Relaxed structures from a DFT study of O2 adsorbed on bare Cu(100)

They can include metastable forms and reference structures, such as a clean host or a free molecule. Learned potentials proposed many of the starting structures, and made any amorphous part.

A slab (Cu64O2), relaxed in r2SCAN+rVV10 with the first 32 atoms held:
66
Lattice="10.07 0 0 0 10.07 0 0 0 22" pbc="T T F"
Cu 1.259 1.259 5
Cu 3.776 1.259 5
Cu 6.294 1.259 5
Cu 8.811 1.259 5
Cu 1.259 3.776 5
Cu 3.776 3.776 5
Cu 6.294 3.776 5
Cu 8.811 3.776 5
Cu 1.259 6.294 5
Cu 3.776 6.294 5
Cu 6.294 6.294 5
Cu 8.811 6.294 5
Cu 1.259 8.811 5
Cu 3.776 8.811 5
Cu 6.294 8.811 5
Cu 8.811 8.811 5
Cu 0 0 6.78
Cu 2.518 0 6.78
Cu 5.035 0 6.78
Cu 7.553 0 6.78
Cu 0 2.518 6.78
Cu 2.518 2.518 6.78
Cu 5.035 2.518 6.78
Cu 7.553 2.518 6.78
Cu 0 5.035 6.78
Cu 2.518 5.035 6.78
Cu 5.035 5.035 6.78
Cu 7.553 5.035 6.78
Cu 0 7.553 6.78
Cu 2.518 7.553 6.78
Cu 5.035 7.553 6.78
Cu 7.553 7.553 6.78
Cu 1.259 1.246 8.56
Cu 3.791 1.27 8.59
Cu 6.294 1.279 8.591
Cu 8.797 1.27 8.589
Cu 1.259 3.776 8.558
Cu 3.793 3.776 8.586
Cu 6.294 3.776 8.559
Cu 8.795 3.776 8.586
Cu 1.259 6.307 8.56
Cu 3.791 6.283 8.589
Cu 6.294 6.273 8.591
Cu 8.797 6.283 8.589
Cu 1.259 8.812 8.581
Cu 3.766 8.811 8.56
Cu 6.294 8.811 8.554
Cu 8.822 8.811 8.56
Cu 2.519 0 10.312
Cu 0.033 2.511 10.295
Cu 2.488 2.512 10.295
Cu 0.03 5.04 10.295
Cu 2.486 5.042 10.295
Cu 2.52 7.554 10.312
Cu 5.034 7.577 10.296
Cu 7.554 7.578 10.297
Cu 10.069 7.553 10.312
Cu 5.033 10.044 10.297
Cu 7.554 10.046 10.297
Cu 10.067 10.069 10.312
Cu 4.99 2.45 10.392
Cu 7.601 2.451 10.392
Cu 4.987 5.1 10.392
Cu 7.599 5.102 10.393
O 5.545 3.776 11.686
O 7.042 3.776 11.687

A slab (Cu64O2), relaxed in rev-vdW-DF2 with the first 32 atoms held:
66
Lattice="10.204 0 0 0 10.204 0 0 0 22.2926" pbc="T T F"
Cu 1.276 1.276 5.067
Cu 3.826 1.276 5.067
Cu 6.378 1.276 5.067
Cu 8.928 1.276 5.067
Cu 1.276 3.826 5.067
Cu 3.826 3.826 5.067
Cu 6.378 3.826 5.067
Cu 8.928 3.826 5.067
Cu 1.276 6.378 5.067
Cu 3.826 6.378 5.067
Cu 6.378 6.378 5.067
Cu 8.928 6.378 5.067
Cu 1.276 8.928 5.067
Cu 3.826 8.928 5.067
Cu 6.378 8.928 5.067
Cu 8.928 8.928 5.067
Cu 0 0 6.87
Cu 2.551 0 6.87
Cu 5.102 0 6.87
Cu 7.653 0 6.87
Cu 0 2.551 6.87
Cu 2.551 2.551 6.87
Cu 5.102 2.551 6.87
Cu 7.653 2.551 6.87
Cu 0 5.102 6.87
Cu 2.551 5.102 6.87
Cu 5.102 5.102 6.87
Cu 7.653 5.102 6.87
Cu 0 7.653 6.87
Cu 2.551 7.653 6.87
Cu 5.102 7.653 6.87
Cu 7.653 7.653 6.87
Cu 1.276 1.276 8.69
Cu 3.813 1.276 8.669
Cu 6.378 1.276 8.666
Cu 8.942 1.276 8.669
Cu 1.276 3.816 8.669
Cu 3.838 3.841 8.699
Cu 6.378 3.843 8.695
Cu 8.918 3.841 8.699
Cu 1.276 6.378 8.662
Cu 3.847 6.378 8.7
Cu 6.378 6.378 8.666
Cu 8.908 6.378 8.7
Cu 1.276 8.939 8.669
Cu 3.838 8.915 8.699
Cu 6.378 8.913 8.695
Cu 8.918 8.915 8.699
Cu 5.096 0.033 10.427
Cu 7.659 0.033 10.427
Cu 5.096 2.52 10.427
Cu 7.659 2.52 10.427
Cu 0.002 2.553 10.445
Cu 2.55 2.552 10.445
Cu 0.025 5.1 10.43
Cu 2.526 5.1 10.43
Cu 0.026 7.655 10.43
Cu 2.526 7.655 10.43
Cu 0.002 10.203 10.445
Cu 2.55 10.203 10.445
Cu 5.032 5.052 10.521
Cu 7.723 5.052 10.521
Cu 5.032 7.705 10.521
Cu 7.724 7.704 10.52
O 6.377 5.622 11.817
O 6.378 7.134 11.817

A slab (Cu64O2), relaxed in vdW-DF2 with the first 32 atoms held:
66
Lattice="10.6168 0 0 0 10.6168 0 0 0 23.1946" pbc="T T F"
Cu 1.327 1.327 5.271
Cu 3.981 1.327 5.271
Cu 6.636 1.327 5.271
Cu 9.289 1.327 5.271
Cu 1.327 3.981 5.271
Cu 3.981 3.981 5.271
Cu 6.636 3.981 5.271
Cu 9.289 3.981 5.271
Cu 1.327 6.636 5.271
Cu 3.981 6.636 5.271
Cu 6.636 6.636 5.271
Cu 9.289 6.636 5.271
Cu 1.327 9.289 5.271
Cu 3.981 9.289 5.271
Cu 6.636 9.289 5.271
Cu 9.289 9.289 5.271
Cu 0 0 7.148
Cu 2.655 0 7.148
Cu 5.308 0 7.148
Cu 7.963 0 7.148
Cu 0 2.655 7.148
Cu 2.655 2.655 7.148
Cu 5.308 2.655 7.148
Cu 7.963 2.655 7.148
Cu 0 5.308 7.148
Cu 2.655 5.308 7.148
Cu 5.308 5.308 7.148
Cu 7.963 5.308 7.148
Cu 0 7.963 7.148
Cu 2.655 7.963 7.148
Cu 5.308 7.963 7.148
Cu 7.963 7.963 7.148
Cu 1.327 1.327 9.041
Cu 3.963 1.327 9.013
Cu 6.636 1.327 9.011
Cu 9.309 1.327 9.013
Cu 1.327 3.966 9.014
Cu 1.327 6.636 9.005
Cu 6.636 6.636 8.988
Cu 1.327 9.306 9.014
Cu 3.997 4.002 9.056
Cu 6.636 4.004 9.052
Cu 9.274 4.002 9.057
Cu 4.011 6.636 9.06
Cu 9.26 6.636 9.06
Cu 3.997 9.269 9.057
Cu 6.636 9.267 9.052
Cu 9.274 9.269 9.056
Cu 5.299 0.041 10.835
Cu 7.972 0.041 10.835
Cu 5.299 2.614 10.835
Cu 7.973 2.614 10.835
Cu 0.035 5.304 10.842
Cu 2.619 5.304 10.842
Cu 0.035 7.968 10.842
Cu 2.619 7.968 10.842
Cu 0.004 0.002 10.858
Cu 2.651 0.001 10.858
Cu 0.004 2.654 10.858
Cu 2.651 2.653 10.858
Cu 5.195 5.237 10.965
Cu 8.076 5.237 10.966
Cu 5.196 8.035 10.965
Cu 8.076 8.034 10.965
O 6.635 5.839 12.199
O 6.636 7.431 12.199

A slab (Cu64O2), relaxed in RPBE with the first 32 atoms held:
66
Lattice="10.3882 0 0 0 10.3882 0 0 0 22.6952" pbc="T T F"
Cu 1.299 1.299 5.158
Cu 3.895 1.299 5.158
Cu 6.493 1.299 5.158
Cu 9.089 1.299 5.158
Cu 1.299 3.895 5.158
Cu 3.895 3.895 5.158
Cu 6.493 3.895 5.158
Cu 9.089 3.895 5.158
Cu 1.299 6.493 5.158
Cu 3.895 6.493 5.158
Cu 6.493 6.493 5.158
Cu 9.089 6.493 5.158
Cu 1.299 9.089 5.158
Cu 3.895 9.089 5.158
Cu 6.493 9.089 5.158
Cu 9.089 9.089 5.158
Cu 0 0 6.994
Cu 2.598 0 6.994
Cu 5.194 0 6.994
Cu 7.792 0 6.994
Cu 0 2.598 6.994
Cu 2.598 2.598 6.994
Cu 5.194 2.598 6.994
Cu 7.792 2.598 6.994
Cu 0 5.194 6.994
Cu 2.598 5.194 6.994
Cu 5.194 5.194 6.994
Cu 7.792 5.194 6.994
Cu 0 7.792 6.994
Cu 2.598 7.792 6.994
Cu 5.194 7.792 6.994
Cu 7.792 7.792 6.994
Cu 1.299 1.299 8.847
Cu 3.881 1.299 8.825
Cu 6.493 1.299 8.821
Cu 9.104 1.299 8.824
Cu 1.299 3.885 8.826
Cu 1.299 6.493 8.819
Cu 6.493 6.493 8.814
Cu 1.299 9.101 8.826
Cu 3.91 3.914 8.86
Cu 6.493 3.913 8.851
Cu 9.075 3.914 8.86
Cu 3.921 6.493 8.862
Cu 9.065 6.493 8.862
Cu 3.91 9.072 8.86
Cu 6.493 9.072 8.851
Cu 9.076 9.072 8.86
Cu 0.002 -0.001 10.624
Cu 2.596 -0.001 10.624
Cu 5.187 0.034 10.602
Cu 7.798 0.033 10.602
Cu 0.002 2.599 10.624
Cu 2.596 2.598 10.624
Cu 5.188 2.564 10.602
Cu 7.798 2.564 10.602
Cu 0.024 5.192 10.608
Cu 2.573 5.192 10.608
Cu 0.024 7.794 10.608
Cu 2.573 7.793 10.608
Cu 5.133 5.144 10.712
Cu 7.852 5.144 10.713
Cu 5.134 7.842 10.713
Cu 7.852 7.841 10.712
O 6.492 5.736 12.037
O 6.493 7.25 12.037
